Relaxed structures: P63/mmc Ti(0001) on P63/mmc LiNbO2(0001)

2 cells of Ti(0001) on 2 of LiNbO2(0001), with [11-20] along [2-1-10]; the film is strained by −1.2% and −1.2% in the plane and +0.8% along its normal. The learned potential PET-MAD placed the film on the substrate, for up to three pairs of terminations. DFT then relaxed up to 6 Å on each side of the interface, with the rest of the substrate held and the rest of the film rigid, and the same atoms of each slab alone.

The interface (Li8Nb8O16Ti10), relaxed in r2SCAN+rVV10:
42
Lattice="-1.4481 2.5081 0 -4.3442 -2.5081 0 0 0 44.8" pbc="T T F"
Li -5.748 0.023 6.533
O -4.363 0.823 7.44
O -1.418 0.852 7.367
Nb -2.906 1.666 8.691
Nb -4.331 -0.831 8.753
O -1.46 0.829 10.03
O -4.328 0.844 10.065
Li -2.884 0.005 11.297
Li -1.448 2.502 11.304
O -4.344 -0.836 12.568
O -1.448 -0.836 12.568
Nb -2.896 -1.672 13.892
Nb -1.448 0.836 13.892
O -4.344 -0.836 15.215
O -1.448 -0.836 15.215
Li -2.896 0 16.483
Li 0 0 16.483
O -2.896 -1.672 17.751
O -1.448 0.836 17.751
Nb -4.344 -0.836 19.075
Nb -1.448 -0.836 19.075
O -2.896 -1.672 20.399
O -1.448 0.836 20.399
Li -2.885 0.007 21.665
Li -0.004 -0.001 21.667
O -4.347 -0.836 22.918
O -1.432 -0.825 22.937
Nb -2.895 -1.67 24.225
Nb -1.431 0.847 24.271
O -1.475 -0.85 25.546
O -4.307 -0.813 25.497
Li -2.9 0 26.61
Ti -4.553 -0.955 29.162
Ti -1.758 -1.013 29.349
Ti -0.228 -0.13 31.4
Ti -3.168 -0.155 31.505
Ti -4.584 -0.973 33.834
Ti -1.688 -0.973 33.834
Ti -3.134 -0.132 36.212
Ti -0.238 -0.132 36.212
Ti -4.58 -0.968 38.397
Ti -1.683 -0.968 38.397

The strained slab of P63/mmc Ti(0001) alone (Ti10), relaxed in r2SCAN+rVV10:
10
Lattice="-1.4481 2.5081 0 -4.3442 -2.5081 0 0 0 22.4" pbc="T T F"
Ti -4.58 -0.968 6.659
Ti -1.684 -0.968 6.659
Ti -3.124 -0.128 8.824
Ti -0.228 -0.128 8.824
Ti -4.562 -0.959 11.197
Ti -1.665 -0.959 11.197
Ti -3.112 -0.118 13.575
Ti -0.216 -0.118 13.575
Ti -4.557 -0.954 15.759
Ti -1.661 -0.954 15.759
